Relaxed structures: I-42d AgAlS2(101) on Fm-3m CaF2(110)

2 cells of AgAlS2(101) on 3 of CaF2(110), with [010] along [001]; the film is strained by −2.1% and −4.9% in the plane and +4.1% along its normal. The learned potential PET-MAD placed the film on the substrate, for up to three pairs of terminations. DFT then relaxed up to 6 Å on each side of the interface, with the rest of the substrate held and the rest of the film rigid, and the same atoms of each slab alone.

The interface (16 Ag, 16 Al, 30 Ca, 60 F and 32 S atoms), relaxed in r2SCAN+rVV10:
154
Lattice="0 5.4269 0 -11.5121 0 0 0 0 53.76" pbc="T T F"
F -11.509 1.426 7.375
F -7.672 1.426 7.375
F -3.835 1.426 7.375
F -11.509 4 7.382
F -7.671 4 7.382
F -3.834 4 7.382
Ca -9.591 2.713 7.562
Ca -5.753 2.713 7.562
Ca -1.916 2.713 7.562
Ca -11.511 0 9.233
Ca -7.673 0 9.233
Ca -3.836 0 9.233
F -9.591 1.349 9.337
F -5.754 1.349 9.337
F -1.917 1.349 9.337
F -9.591 4.078 9.338
F -5.754 4.078 9.338
F -1.916 4.078 9.338
F -11.511 1.355 11.22
F -7.673 1.355 11.22
F -3.836 1.355 11.22
F -7.674 4.071 11.221
F -3.836 4.071 11.221
F 0.001 4.071 11.221
Ca -9.593 2.713 11.256
Ca -5.755 2.713 11.256
Ca -1.918 2.713 11.256
Ca -7.675 0 13.15
Ca -3.837 0 13.15
Ca 0 0 13.15
F -9.593 1.357 13.15
F -5.756 1.357 13.15
F -1.919 1.357 13.15
F -9.593 4.07 13.15
F -5.756 4.07 13.15
F -1.919 4.07 13.15
F -7.675 1.357 15.069
F -3.837 1.357 15.069
F 0 1.357 15.069
Ca -9.593 2.713 15.069
Ca -5.756 2.713 15.069
Ca -1.919 2.713 15.069
F -7.675 4.07 15.069
F -3.837 4.07 15.069
F 0 4.07 15.069
Ca -7.675 0 16.988
Ca -3.837 0 16.988
Ca 0 0 16.988
F -9.593 1.357 16.988
F -5.756 1.357 16.988
F -1.919 1.357 16.988
F -9.593 4.07 16.988
F -5.756 4.07 16.988
F -1.919 4.07 16.988
F -7.675 1.357 18.906
F -3.837 1.357 18.906
F 0 1.357 18.906
Ca -9.593 2.713 18.906
Ca -5.756 2.713 18.906
Ca -1.919 2.713 18.906
F -7.675 4.07 18.906
F -3.837 4.07 18.906
F 0 4.07 18.906
F -1.995 1.322 20.826
F -5.725 1.399 20.759
F -1.956 4.019 20.813
F -9.671 4.134 20.788
F -5.698 4.099 20.844
Ca -3.853 5.42 20.844
Ca -0.04 5.418 20.799
Ca -7.638 0.014 20.892
F -9.51 1.386 20.85
F -0.048 1.424 22.584
F -7.739 3.852 22.587
Ca -1.98 2.558 22.738
Ca -9.718 2.805 22.675
Ca -5.758 2.78 22.707
F -0.212 4.092 22.789
F -4.009 1.343 22.86
F -3.669 4.069 22.91
F -7.04 0.997 22.965
F -9.392 1.1 23.971
F -1.928 0.871 24.364
Ca -11.296 0.113 24.505
F -9.622 3.979 24.527
F -5.837 4.168 24.465
Ca -7.796 5.206 24.781
Ca -3.966 5.407 24.769
F -5.819 1.185 25.709
F -0.442 3.939 26.013
S -3.862 3.355 26.775
S -9.832 0.561 26.942
Al -5.679 2.134 27.203
S -7.586 3.26 27.477
Al -0.059 4.687 27.527
S -1.831 0.593 27.76
Al -9.242 2.054 28.483
Al -3.495 4.759 28.509
S -5.291 0.66 28.838
S -10.988 3.302 29.133
Ag -7.096 4.43 29.677
Ag -1.46 1.866 29.867
S -8.67 0.971 30.383
S -3.149 3.666 30.439
Ag -4.963 1.946 30.962
Ag -10.512 4.857 31.049
S -0.975 0.69 32.004
S -6.764 3.448 31.972
Al -8.472 2.06 32.347
Al -2.716 4.774 32.347
S -4.48 0.54 33.019
S -10.236 3.253 33.019
Al -0.483 2.061 33.703
Al -6.24 4.774 33.703
S -7.944 0.733 34.072
S -2.188 3.447 34.072
Ag -4.018 1.992 35.027
Ag -9.774 4.705 35.027
S -0.063 0.956 35.619
S -5.819 3.669 35.619
Ag -7.633 2.011 36.213
Ag -1.877 4.724 36.213
S -3.721 0.728 37.177
S -9.477 3.441 37.177
Al -11.185 2.06 37.542
Al -5.429 4.774 37.542
S -7.194 0.54 38.213
S -1.438 3.253 38.213
Al -3.197 2.061 38.898
Al -8.953 4.774 38.898
S -10.657 0.733 39.267
S -4.901 3.447 39.267
Ag -6.731 1.992 40.222
Ag -0.976 4.705 40.222
S -2.776 0.956 40.814
S -8.532 3.669 40.814
Ag -10.401 2.041 41.378
Ag -4.645 4.754 41.378
S -6.457 0.76 42.4
S -0.701 3.474 42.4
Al -2.42 2.093 42.717
Al -8.176 4.806 42.717
S -9.968 0.557 43.387
S -4.212 3.27 43.387
Al -5.926 2.046 44.206
Al -0.17 4.759 44.206
S -2.023 0.636 44.388
S -7.779 3.349 44.388
Ag -9.983 2.329 45.123
Ag -4.227 5.043 45.123
Ag -1.234 2.377 45.78
Ag -6.99 5.091 45.78
S -5.487 1.4 46.286
S -11.243 4.113 46.286

The strained slab of I-42d AgAlS2(101) alone (16 Ag, 16 Al and 32 S atoms), relaxed in r2SCAN+rVV10:
64
Lattice="0 5.4269 0 -11.5121 0 0 0 0 33.6" pbc="T T F"
S -9.785 0.66 7.061
S -4.028 3.373 7.06
S -1.883 0.637 7.855
S -7.638 3.35 7.856
Al -5.674 2.42 8.051
Al -11.431 5.133 8.051
Al -9.262 2.063 8.682
Al -3.506 4.776 8.682
S -5.324 0.611 9.236
S -11.08 3.325 9.236
Ag -1.478 1.797 10.039
Ag -7.234 4.511 10.04
S -8.838 0.997 10.652
S -3.082 3.711 10.652
Ag -4.894 2.056 11.233
Ag -10.65 4.77 11.233
S -1.028 0.721 12.246
S -6.783 3.434 12.247
Al -8.519 2.079 12.595
Al -2.763 4.793 12.595
S -4.527 0.559 13.267
S -10.283 3.272 13.267
Al -0.531 2.079 13.951
Al -6.287 4.793 13.951
S -7.991 0.752 14.32
S -2.235 3.466 14.32
Ag -4.065 2.011 15.275
Ag -9.821 4.724 15.275
S -0.11 0.975 15.867
S -5.866 3.688 15.867
Ag -7.681 2.03 16.461
Ag -1.924 4.743 16.461
S -3.768 0.747 17.424
S -9.524 3.46 17.424
Al -11.233 2.079 17.79
Al -5.477 4.793 17.79
S -7.241 0.559 18.461
S -1.485 3.272 18.461
Al -3.244 2.079 19.145
Al -9 4.793 19.145
S -10.704 0.752 19.515
S -4.948 3.466 19.515
Ag -6.779 2.011 20.47
Ag -1.023 4.724 20.47
S -2.823 0.975 21.061
S -8.579 3.688 21.061
Ag -10.448 2.06 21.626
Ag -4.692 4.773 21.626
S -6.504 0.779 22.648
S -0.748 3.493 22.648
Al -2.467 2.112 22.965
Al -8.223 4.825 22.965
S -10.015 0.576 23.635
S -4.259 3.289 23.635
Al -5.973 2.065 24.454
Al -0.217 4.778 24.454
S -2.07 0.655 24.636
S -7.826 3.369 24.636
Ag -10.03 2.348 25.371
Ag -4.274 5.062 25.371
Ag -1.282 2.396 26.028
Ag -7.037 5.11 26.028
S -5.534 1.419 26.534
S -11.29 4.132 26.534

The interface (16 Ag, 16 Al, 30 Ca, 60 F and 32 S atoms), relaxed in r2SCAN+rVV10:
154
Lattice="0 5.4269 0 -11.5121 0 0 0 0 53.76" pbc="T T F"
F -11.509 1.426 7.367
F -7.672 1.426 7.367
F -3.835 1.426 7.367
F -11.509 4 7.375
F -7.671 4 7.375
F -3.834 4 7.375
Ca -9.591 2.713 7.555
Ca -5.753 2.713 7.555
Ca -1.916 2.713 7.555
Ca -11.511 0 9.226
Ca -7.673 0 9.226
Ca -3.836 0 9.226
F -9.591 1.349 9.329
F -5.754 1.349 9.329
F -1.917 1.349 9.329
F -9.591 4.078 9.331
F -5.754 4.078 9.331
F -1.916 4.078 9.331
F -11.511 1.355 11.213
F -7.673 1.355 11.213
F -3.836 1.355 11.213
Ca -9.593 2.713 11.249
Ca -5.755 2.713 11.249
Ca -1.918 2.713 11.249
F -7.674 4.071 11.214
F -3.836 4.071 11.214
F 0.001 4.071 11.214
Ca -7.675 0 13.143
Ca -3.837 0 13.143
Ca 0 0 13.143
F -9.593 1.357 13.143
F -5.756 1.357 13.143
F -1.919 1.357 13.143
F -9.593 4.07 13.143
F -5.756 4.07 13.143
F -1.919 4.07 13.143
F -7.675 1.357 15.061
F -3.837 1.357 15.061
F 0 1.357 15.061
Ca -9.593 2.713 15.061
Ca -5.756 2.713 15.061
Ca -1.919 2.713 15.061
F -7.675 4.07 15.061
F -3.837 4.07 15.061
F 0 4.07 15.061
Ca -7.675 0 16.98
Ca -3.837 0 16.98
Ca 0 0 16.98
F -9.593 1.357 16.98
F -5.756 1.357 16.98
F -1.919 1.357 16.98
F -9.593 4.07 16.98
F -5.756 4.07 16.98
F -1.919 4.07 16.98
F -7.675 1.357 18.899
F -3.837 1.357 18.899
F 0 1.357 18.899
Ca -9.593 2.713 18.899
Ca -5.756 2.713 18.899
Ca -1.919 2.713 18.899
F -7.675 4.07 18.899
F -3.837 4.07 18.899
F 0 4.07 18.899
Ca -11.509 0.001 20.782
Ca -3.849 0.006 20.794
F -9.568 1.349 20.797
F -5.778 1.363 20.823
F -1.928 1.363 20.825
F -9.589 4.062 20.839
F -5.75 4.065 20.832
F -1.938 4.08 20.784
Ca -7.673 5.425 20.822
F -11.454 1.383 22.649
F -3.895 1.387 22.698
Ca -1.924 2.725 22.749
F -3.809 4.084 22.725
F -0.082 4.079 22.674
F -7.688 1.34 22.768
Ca -9.582 2.703 22.789
Ca -5.773 2.719 22.806
F -7.638 4.064 22.754
F -1.873 1.256 24.424
Ca -11.496 0.031 24.452
Ca -3.828 0.043 24.506
F -9.677 4.172 24.468
Ca -7.744 5.386 24.629
F -9.633 1.332 24.747
F -5.798 1.307 24.718
F -5.677 4.105 24.705
F -1.911 4.114 24.812
Ag -5.785 2.587 26.829
S -8.084 3.685 27.045
S -3.317 1.258 27.119
Ag -1.957 4.652 27.216
Ag -9.829 2.199 27.845
Ag -4.562 4.806 28.301
S -0.647 3.2 28.625
S -6.555 0.808 28.744
Al -8.097 4.648 29.023
Al -2.492 1.941 29.072
S -9.969 0.379 29.592
S -4.139 3.15 30.021
Al -0.176 4.601 30.374
Al -6.026 2.022 30.512
S -1.841 0.61 30.754
S -7.753 3.373 30.851
Ag -9.595 1.779 31.69
Ag -3.651 4.801 31.928
S -5.626 0.837 32.366
S -11.382 3.55 32.366
Ag -1.685 1.892 32.96
Ag -7.441 4.605 32.96
S -9.284 0.609 33.923
S -3.528 3.322 33.923
Al -5.237 1.941 34.289
Al -10.993 4.654 34.289
S -1.245 0.42 34.96
S -7.001 3.134 34.96
Al -8.76 1.941 35.644
Al -3.004 4.655 35.644
S -4.708 0.614 36.014
S -10.464 3.328 36.014
Ag -0.783 1.872 36.968
Ag -6.539 4.586 36.968
S -8.339 0.837 37.56
S -2.583 3.55 37.56
Ag -4.398 1.892 38.155
Ag -10.154 4.605 38.155
S -0.486 0.609 39.118
S -6.242 3.322 39.118
Al -7.95 1.941 39.483
Al -2.194 4.654 39.483
S -3.958 0.42 40.155
S -9.714 3.134 40.155
Al -11.474 1.941 40.839
Al -5.718 4.655 40.839
S -7.422 0.614 41.208
S -1.665 3.328 41.208
Ag -3.561 1.941 42.162
Ag -9.317 4.655 42.162
S -11.13 0.861 42.778
S -5.373 3.575 42.778
Ag -7.002 1.697 43.413
Ag -1.246 4.41 43.413
S -3.147 0.501 44.173
S -8.903 3.215 44.173
Al -10.705 1.942 44.746
Al -4.949 4.656 44.746
Al -2.781 2.318 45.344
Al -8.537 5.031 45.344
S -6.57 0.512 45.576
S -0.814 3.226 45.576
S -10.173 0.543 46.364
S -4.417 3.257 46.364

The strained slab of I-42d AgAlS2(101) alone (16 Ag, 16 Al and 32 S atoms), relaxed in r2SCAN+rVV10:
64
Lattice="0 5.4269 0 -11.5121 0 0 0 0 33.6" pbc="T T F"
S -2.947 1.289 7.07
S -8.703 4.003 7.07
Ag -7.212 2.238 7.526
Ag -1.456 4.951 7.526
Ag -9.966 2.187 8.202
Ag -4.21 4.9 8.201
S -6.396 0.536 8.949
S -0.64 3.249 8.949
Al -2.489 1.941 9.143
Al -8.245 4.655 9.143
S -9.959 0.442 9.966
S -4.203 3.155 9.966
Al -5.998 1.982 10.629
Al -0.242 4.695 10.629
S -1.955 0.653 10.942
S -7.711 3.366 10.942
Ag -9.518 1.933 11.979
Ag -3.762 4.646 11.979
S -5.643 0.844 12.534
S -11.399 3.557 12.534
Ag -1.701 1.899 13.129
Ag -7.457 4.612 13.129
S -9.301 0.616 14.092
S -3.545 3.329 14.092
Al -5.253 1.948 14.457
Al -11.009 4.662 14.457
S -1.262 0.428 15.129
S -7.018 3.141 15.129
Al -8.777 1.948 15.813
Al -3.021 4.662 15.813
S -4.725 0.621 16.182
S -10.481 3.335 16.182
Ag -0.799 1.88 17.137
Ag -6.555 4.593 17.137
S -8.356 0.844 17.729
S -2.6 3.557 17.729
Ag -4.415 1.899 18.323
Ag -10.171 4.612 18.323
S -0.502 0.616 19.287
S -6.258 3.329 19.287
Al -7.967 1.948 19.652
Al -2.211 4.662 19.652
S -3.975 0.428 20.323
S -9.731 3.141 20.323
Al -11.49 1.948 21.008
Al -5.734 4.662 21.008
S -7.438 0.621 21.377
S -1.682 3.335 21.377
Ag -3.577 1.948 22.331
Ag -9.333 4.662 22.331
S -11.146 0.868 22.947
S -5.39 3.582 22.947
Ag -7.019 1.704 23.581
Ag -1.263 4.417 23.581
S -3.164 0.508 24.342
S -8.92 3.222 24.342
Al -10.721 1.95 24.915
Al -4.965 4.663 24.915
Al -2.798 2.325 25.513
Al -8.554 5.038 25.513
S -6.587 0.519 25.745
S -0.831 3.233 25.745
S -10.19 0.55 26.533
S -4.434 3.264 26.533
